Relaxed point defects in SiCu2S3 (Imm2)

Each is one defect in a periodic cell, named by the atoms that it adds and removes. Nearby atoms may have rearranged, and its site needn't be the most stable one. Unless it was free, the lattice is the bulk crystal's, which may come from another functional.

Cu in place of one Si atom (Cu19S27Si8, charge -3), loosely relaxed in r2SCAN:
54
Lattice="0 -10.9025 0 -10.9176 0 0 -5.4588 -5.4512 -7.911" pbc="T T T"
Cu -12.727 -12.761 -7.848
Cu -9.15 -12.737 -7.833
Cu -12.704 -9.078 -7.837
Cu -9.147 -9.086 -7.828
Cu -12.696 -5.461 -7.8
Cu -9.148 -5.463 -7.791
S -5.437 -14.51 -6.601
S -5.454 -10.869 -6.65
S -5.441 -7.238 -6.618
S -9.121 -14.523 -6.455
S -12.685 -10.904 -6.474
S -9.13 -10.898 -6.466
S -12.689 -14.521 -6.448
S -12.685 -7.28 -6.449
S -9.122 -7.278 -6.449
Si -10.91 -14.549 -5.375
Si -10.918 -10.896 -5.365
Si -10.91 -7.243 -5.368
Cu -7.24 -10.923 -5.173
Cu -3.696 -10.917 -5.178
Cu -3.678 -7.257 -5.152
Cu -7.234 -3.725 -5.166
Cu -7.249 -7.25 -5.147
Cu -3.686 -3.68 -5.145
S -10.903 -12.686 -4.019
S -10.908 -9.059 -4.021
S -10.887 -5.419 -4.042
S -3.597 -5.456 -3.866
S -7.212 -12.724 -3.811
S -3.703 -12.709 -3.814
S -7.21 -9.096 -3.803
S -3.703 -9.092 -3.815
S -7.309 -5.464 -3.825
Cu -1.81 -9.092 -2.557
Si -5.462 -9.037 -2.619
Cu -12.7 -5.463 -2.631
Cu -9.134 -5.459 -2.562
Cu -5.441 -5.455 -2.629
Si -5.466 -1.858 -2.626
Cu -1.808 -1.832 -2.562
Cu -9.14 -9.093 -2.537
Cu -9.134 -1.826 -2.536
S -5.444 -10.887 -1.353
S -5.463 -7.373 -1.319
S -5.453 -3.512 -1.323
S -9.145 -10.89 -1.158
S -1.754 -10.893 -1.169
S -9.161 -7.246 -1.189
S -1.774 -7.231 -1.208
S -9.15 -3.629 -1.174
S -1.772 -3.645 -1.201
Si -10.94 -7.271 -0.078
Si -10.936 -3.604 -0.075
Si -10.921 -10.885 -0.018

Cu in place of one Si atom (Cu19S27Si8, charge -2, atomic moments summing to 0.9 μB), relaxed in r2SCAN:
54
Lattice="0 -10.9025 0 -10.9176 0 0 -5.4588 -5.4512 -7.911" pbc="T T T"
Cu -12.724 -12.757 -7.834
Cu -9.129 -12.741 -7.814
Cu -12.705 -9.06 -7.825
Cu -9.135 -9.084 -7.814
Cu -12.695 -5.459 -7.804
Cu -9.148 -5.465 -7.79
S -5.44 -14.498 -6.62
S -5.442 -10.878 -6.65
S -5.443 -7.258 -6.641
S -12.681 -10.896 -6.475
S -9.125 -10.896 -6.465
S -12.696 -14.528 -6.438
S -9.131 -14.533 -6.444
S -12.699 -7.265 -6.436
S -9.134 -7.272 -6.441
Si -10.914 -14.534 -5.361
Si -10.914 -10.896 -5.369
Si -10.915 -7.254 -5.351
Cu -7.237 -10.914 -5.177
Cu -3.689 -10.915 -5.177
Cu -7.247 -7.265 -5.169
Cu -3.673 -7.262 -5.158
Cu -7.232 -3.687 -5.174
Cu -3.674 -3.682 -5.144
S -10.901 -12.687 -4.01
S -10.904 -9.066 -4.011
S -10.914 -5.423 -3.999
S -7.256 -5.462 -3.88
S -3.702 -5.465 -3.877
S -7.207 -12.711 -3.81
S -3.693 -12.707 -3.814
S -7.211 -9.093 -3.804
S -3.698 -9.095 -3.812
Cu -1.869 -5.457 -2.652
Si -5.462 -9.052 -2.631
Cu -1.806 -9.096 -2.554
Cu -9.1 -5.478 -2.611
Si -5.459 -1.837 -2.637
Cu -1.802 -1.828 -2.555
Cu -9.133 -9.097 -2.537
Cu -5.495 -5.443 -2.548
Cu -9.127 -1.829 -2.539
S -5.441 -10.887 -1.349
S -5.447 -7.403 -1.294
S -5.443 -3.483 -1.298
S -9.137 -10.895 -1.166
S -1.762 -10.893 -1.169
S -9.144 -7.249 -1.196
S -1.774 -7.234 -1.21
S -9.132 -3.645 -1.195
S -1.769 -3.646 -1.2
Si -10.931 -7.262 -0.094
Si -10.92 -3.624 -0.091
Si -10.918 -10.886 -0.044

Si in place of one S atom (Cu18S26Si10, charge -2), relaxed in r2SCAN:
54
Lattice="0 -10.9025 0 -10.9176 0 0 -5.4588 -5.4512 -7.911" pbc="T T T"
Cu -12.753 -12.764 -7.869
Cu -12.765 -5.447 -7.86
Cu -9.091 -12.758 -7.842
Cu -12.722 -9.1 -7.832
Cu -9.136 -9.097 -7.804
Cu -9.09 -5.459 -7.845
S -5.452 -7.288 -6.654
S -5.45 -10.857 -6.64
S -12.737 -14.532 -6.459
S -9.127 -14.539 -6.457
S -12.693 -10.913 -6.475
S -9.13 -10.912 -6.463
S -12.696 -7.251 -6.476
S -9.132 -7.25 -6.459
Si -5.476 -14.543 -6.408
Si -10.94 -14.532 -5.426
Si -10.924 -10.891 -5.368
Si -10.928 -7.254 -5.364
Cu -7.237 -10.913 -5.174
Cu -3.699 -10.916 -5.174
Cu -7.235 -7.273 -5.183
Cu -3.706 -7.274 -5.177
Cu -7.307 -3.657 -5.124
Cu -3.659 -3.639 -5.114
S -10.912 -12.711 -4.056
S -10.902 -9.057 -4.019
S -10.926 -5.417 -4.041
S -7.235 -12.699 -3.774
S -3.663 -12.692 -3.772
S -7.225 -9.075 -3.807
S -3.671 -9.077 -3.811
S -7.258 -5.465 -3.761
S -3.667 -5.464 -3.777
Si -5.46 -12.696 -2.697
Si -5.454 -9.071 -2.704
Si -5.467 -5.45 -2.705
Cu -12.68 -5.454 -2.562
Cu -9.214 -5.458 -2.551
Cu -12.66 -1.87 -2.579
Cu -9.193 -1.862 -2.571
Cu -9.148 -9.101 -2.514
Cu -1.782 -9.1 -2.519
S -5.439 -7.256 -1.35
S -5.444 -3.606 -1.362
S -5.445 -10.847 -1.346
S -1.746 -10.953 -1.237
S -9.167 -10.946 -1.239
S -9.167 -7.241 -1.225
S -1.746 -7.233 -1.22
S -9.156 -3.638 -1.184
S -1.76 -3.637 -1.175
Si -10.927 -10.773 -0.016
Si -0.009 -7.42 -0.001
Si -10.923 -3.638 -0.023

Si in place of one S atom (Cu18S26Si10, charge -1, atomic moments summing to 0.6 μB), relaxed in r2SCAN:
54
Lattice="0 -10.9025 0 -10.9176 0 0 -5.4588 -5.4512 -7.911" pbc="T T T"
Cu -12.749 -12.76 -7.856
Cu -12.756 -5.47 -7.85
Cu -9.109 -12.75 -7.842
Cu -12.722 -9.101 -7.83
Cu -9.138 -9.096 -7.807
Cu -9.114 -5.467 -7.84
S -5.459 -7.298 -6.653
S -5.453 -10.846 -6.649
S -12.716 -14.541 -6.458
S -9.105 -14.537 -6.461
S -12.695 -10.911 -6.475
S -9.134 -10.908 -6.468
S -12.698 -7.261 -6.465
S -9.136 -7.256 -6.46
Si -5.459 -14.544 -6.442
Si -10.92 -14.531 -5.392
Si -10.926 -10.893 -5.371
Si -10.928 -7.262 -5.362
Cu -7.243 -10.903 -5.192
Cu -3.701 -10.91 -5.184
Cu -7.244 -7.28 -5.188
Cu -3.71 -7.282 -5.182
Cu -7.306 -3.636 -5.059
Cu -3.654 -3.645 -5.095
S -10.898 -12.708 -4.041
S -10.903 -9.066 -4.02
S -10.913 -5.419 -4.031
S -7.225 -12.67 -3.779
S -3.667 -12.685 -3.787
S -7.234 -9.078 -3.81
S -3.673 -9.08 -3.815
S -7.239 -5.48 -3.767
S -3.665 -5.477 -3.781
Si -5.447 -12.692 -2.686
Si -5.46 -9.074 -2.716
Si -5.453 -5.452 -2.691
Cu -12.671 -5.448 -2.568
Cu -12.664 -1.868 -2.587
Cu -9.168 -1.841 -2.559
Cu -9.151 -9.102 -2.52
Cu -1.782 -9.101 -2.528
Cu -9.198 -5.465 -2.548
S -5.445 -3.603 -1.36
S -5.457 -10.856 -1.346
S -5.451 -7.258 -1.348
S -9.168 -10.928 -1.214
S -1.774 -10.948 -1.238
S -9.167 -7.25 -1.209
S -1.765 -7.235 -1.224
S -9.148 -3.636 -1.194
S -1.766 -3.635 -1.185
Si -0.037 -10.841 -0.037
Si -0.027 -7.346 -0.028
Si -10.923 -3.635 -0.049

Si in place of one Cu atom (Cu17S27Si10, charge +3), loosely relaxed in r2SCAN:
54
Lattice="0 -10.9025 0 -10.9176 0 0 -5.4588 -5.4512 -7.911" pbc="T T T"
Cu -12.75 -9.12 -7.851
Cu -12.752 -12.716 -7.841
Cu -9.146 -12.723 -7.811
Cu -9.147 -9.103 -7.811
Cu -9.138 -5.458 -7.819
Si -12.702 -5.44 -7.765
Si -5.503 -5.447 -7.848
S -5.439 -14.511 -6.605
S -5.457 -10.885 -6.641
S -5.436 -7.265 -6.608
S -12.683 -14.566 -6.505
S -9.091 -14.526 -6.474
S -12.722 -10.897 -6.465
S -9.133 -10.897 -6.469
S -9.093 -7.262 -6.48
S -12.677 -7.229 -6.52
Si -10.925 -10.899 -5.397
Si -10.808 -14.558 -5.308
Si -10.807 -7.227 -5.312
Cu -7.253 -10.91 -5.209
Cu -3.715 -10.922 -5.178
Cu -7.238 -7.276 -5.167
Cu -7.239 -3.646 -5.163
Cu -3.697 -7.304 -5.144
Cu -3.733 -3.674 -5.127
S -10.934 -12.719 -4.023
S -10.939 -9.046 -4.029
S -10.894 -5.433 -3.977
S -7.251 -12.695 -3.836
S -3.684 -12.699 -3.795
S -7.262 -9.091 -3.828
S -3.693 -9.12 -3.778
S -3.654 -5.472 -3.805
S -7.239 -5.447 -3.815
Si -5.492 -1.958 -2.759
Si -5.507 -8.951 -2.735
Si -5.465 -5.452 -2.724
Cu -9.131 -1.839 -2.566
Cu -9.159 -9.11 -2.548
Cu -1.787 -9.09 -2.533
Cu -9.129 -5.472 -2.507
Cu -1.783 -5.464 -2.523
Cu -1.789 -1.841 -2.539
S -5.452 -3.649 -1.354
S -5.515 -10.853 -1.268
S -5.455 -7.219 -1.347
S -1.707 -10.901 -1.192
S -9.164 -7.286 -1.19
S -1.791 -7.269 -1.185
S -9.163 -3.617 -1.198
S -1.792 -3.628 -1.183
S -9.044 -10.899 -1.103
Si -10.948 -7.244 -0.079
Si -10.946 -3.652 -0.083

Si in place of one Cu atom (Cu17S27Si10, charge +2, atomic moments summing to 0.6 μB), loosely relaxed in r2SCAN:
54
Lattice="0 -10.9025 0 -10.9176 0 0 -5.4588 -5.4512 -7.911" pbc="T T T"
Cu -9.171 -5.489 -7.853
Si -5.52 -5.454 -7.888
Cu -12.739 -12.738 -7.797
Cu -9.161 -12.738 -7.797
Cu -9.145 -9.105 -7.82
Cu -12.719 -9.034 -7.848
Si -12.657 -16.138 -7.73
S -5.443 -10.888 -6.65
S -5.512 -14.537 -6.612
S -5.46 -7.263 -6.615
S -9.19 -14.562 -6.481
S -9.116 -10.898 -6.473
S -12.681 -10.846 -6.486
S -9.11 -7.264 -6.474
S -12.684 -7.146 -6.516
S -12.803 -14.439 -6.269
Si -10.903 -10.867 -5.39
Si -10.878 -14.509 -5.257
Si -10.843 -7.202 -5.325
Cu -7.235 -10.927 -5.212
Cu -3.679 -10.918 -5.199
Cu -7.254 -7.299 -5.155
Cu -3.692 -7.282 -5.19
Cu -7.321 -3.689 -5.172
Cu -3.858 -3.723 -5.093
S -10.869 -12.658 -3.982
S -10.919 -9.022 -4.025
S -10.901 -5.422 -3.953
S -7.212 -12.732 -3.865
S -3.62 -12.738 -3.882
S -7.246 -9.118 -3.825
S -3.662 -9.097 -3.841
S -7.251 -5.474 -3.799
S -3.684 -5.506 -3.775
Si -5.412 -12.814 -2.813
Si -5.462 -9.066 -2.756
Si -5.485 -5.482 -2.689
Cu -1.788 -9.092 -2.552
Cu -1.769 -1.838 -2.559
Cu -9.143 -9.141 -2.523
Cu -9.127 -5.486 -2.484
Cu -1.794 -5.478 -2.514
Cu -9.058 -1.819 -2.53
S -5.386 -10.98 -1.47
S -5.437 -3.634 -1.381
S -5.469 -7.296 -1.347
S -1.74 -10.903 -1.208
S -9.157 -7.301 -1.166
S -1.798 -7.281 -1.173
S -9.146 -3.618 -1.188
S -1.781 -3.625 -1.192
S -9.078 -10.9 -1.073
Si -10.951 -7.262 -0.072
Si -10.937 -3.644 -0.084

One Cu vacancy (Cu47S72Si24, charge -1), loosely relaxed in r2SCAN:
143
Lattice="0 -10.9025 10.548 0 -10.9025 -10.548 10.9176 0 10.548" pbc="T T T"
S 1.78 -10.9 -6.462
Si 0.005 -14.532 -5.353
Si 0.002 -10.9 -5.357
Si 0.004 -7.271 -5.353
Cu 3.674 -10.905 -5.178
S 0.004 -16.349 -3.995
S 0.004 -5.455 -3.995
S 3.679 -12.724 -3.815
S 3.679 -9.085 -3.814
Si 5.453 -12.724 -2.704
Si 5.452 -9.079 -2.703
Cu 1.781 -16.358 -2.523
Cu 1.773 -12.721 -2.543
Cu 1.773 -9.083 -2.541
Cu 1.78 -5.442 -2.523
S 5.456 -14.542 -1.356
S 5.451 -10.902 -1.354
S 5.455 -7.261 -1.353
S 1.784 -18.175 -1.169
S 1.776 -14.534 -1.171
S 1.768 -10.902 -1.178
S 9.121 -10.906 -1.175
S 1.774 -7.27 -1.173
S 1.785 -3.628 -1.17
Si 0.002 -18.181 -0.068
Si 0.003 -3.621 -0.069
Cu 3.681 -18.247 0.141
Cu 3.675 -14.557 0.113
Cu 7.241 -14.543 0.098
Cu 3.668 -10.905 0.108
Cu 7.233 -10.901 0.109
Cu 7.239 -7.26 0.097
Cu 3.672 -7.25 0.112
Cu 3.683 -3.559 0.14
S 0 -16.352 1.282
S 0 -5.451 1.28
S 3.683 -16.384 1.457
S 3.679 -12.729 1.459
S 7.232 -12.725 1.457
S 3.679 -9.08 1.458
S 7.232 -9.079 1.458
S 3.686 -5.424 1.456
Si 5.456 -16.373 2.57
Si 5.455 -12.722 2.568
Si 5.454 -9.081 2.567
Si 5.459 -5.431 2.569
Cu 1.825 -19.997 2.691
Cu 1.785 -16.359 2.742
Cu 1.773 -12.718 2.735
Cu 9.139 -12.726 2.724
Cu 1.773 -9.086 2.735
Cu 9.137 -9.083 2.726
Cu 1.786 -5.44 2.74
Cu 1.826 -1.802 2.692
S 5.458 -18.17 3.918
S 5.453 -14.54 3.911
S 5.453 -10.902 3.916
S 5.455 -7.264 3.911
S 5.459 -3.632 3.915
S 1.781 -18.19 4.082
S 1.778 -14.538 4.097
S 9.143 -14.539 4.094
S 1.778 -10.902 4.1
S 9.142 -10.904 4.088
S 1.776 -7.265 4.094
S 9.142 -7.269 4.094
S 1.782 -3.612 4.082
Si 0 -14.533 5.208
Si 0.001 -10.902 5.213
Si -0.001 -7.269 5.207
Cu 3.674 -18.172 5.366
Cu 7.232 -18.161 5.376
Cu 3.676 -14.536 5.379
Cu 7.234 -14.534 5.364
Cu 3.676 -10.904 5.393
Cu 7.243 -10.899 5.374
Cu 3.677 -7.273 5.374
Cu 7.234 -7.268 5.362
Cu 3.674 -3.637 5.367
Cu 7.232 -3.64 5.374
S 10.912 -12.718 6.549
S 10.91 -9.085 6.548
S 0.011 -12.719 6.564
S 0.01 -9.084 6.562
S 7.232 -19.981 6.739
S 3.68 -16.357 6.737
S 7.235 -16.345 6.739
S 3.679 -12.725 6.741
S 7.239 -12.719 6.72
S 3.679 -9.083 6.741
S 7.239 -9.082 6.722
S 3.68 -5.454 6.736
S 7.236 -5.457 6.739
S 7.233 -1.824 6.737
Si 5.455 -16.334 7.846
Si 5.465 -12.669 7.838
Si 5.465 -9.133 7.839
Si 5.455 -5.469 7.846
Cu 9.135 -19.994 8.013
Cu 9.138 -16.353 8.019
Cu 1.783 -12.676 8.048
Cu 9.129 -12.719 8.005
Cu 1.78 -9.126 8.047
Cu 9.126 -9.092 8.01
Cu 9.137 -5.456 8.018
Cu 9.137 -1.815 8.01
S 5.45 -14.513 9.183
S 5.405 -10.902 9.178
S 5.448 -7.289 9.183
S 9.143 -18.173 9.372
S 9.138 -14.535 9.373
S 1.813 -10.902 9.439
S 9.12 -10.906 9.374
S 9.136 -7.274 9.373
S 9.143 -3.635 9.372
Si 0.012 -10.9 10.429
Si 10.912 -14.54 10.482
Si 10.902 -10.902 10.474
Si 10.911 -7.263 10.481
Cu 7.226 -14.52 10.642
Cu 7.181 -10.9 10.621
Cu 7.224 -7.282 10.64
S 10.914 -19.989 11.819
S 10.909 -12.717 11.83
S 10.908 -9.087 11.828
S 10.915 -1.812 11.82
S 7.238 -16.344 12.006
S 7.223 -12.71 12.013
S 3.701 -12.611 11.965
S 3.703 -9.194 11.97
S 7.224 -9.093 12.013
S 7.235 -5.459 12.007
Si 5.417 -12.703 13.091
Si 5.419 -9.097 13.093
Cu 9.134 -16.348 13.292
Cu 9.116 -12.716 13.287
Cu 9.115 -9.092 13.289
Cu 9.132 -5.459 13.29
S 5.468 -10.901 14.474
S 9.14 -14.534 14.652
S 9.141 -10.904 14.657
S 9.138 -7.274 14.651
Cu 7.237 -10.9 15.936
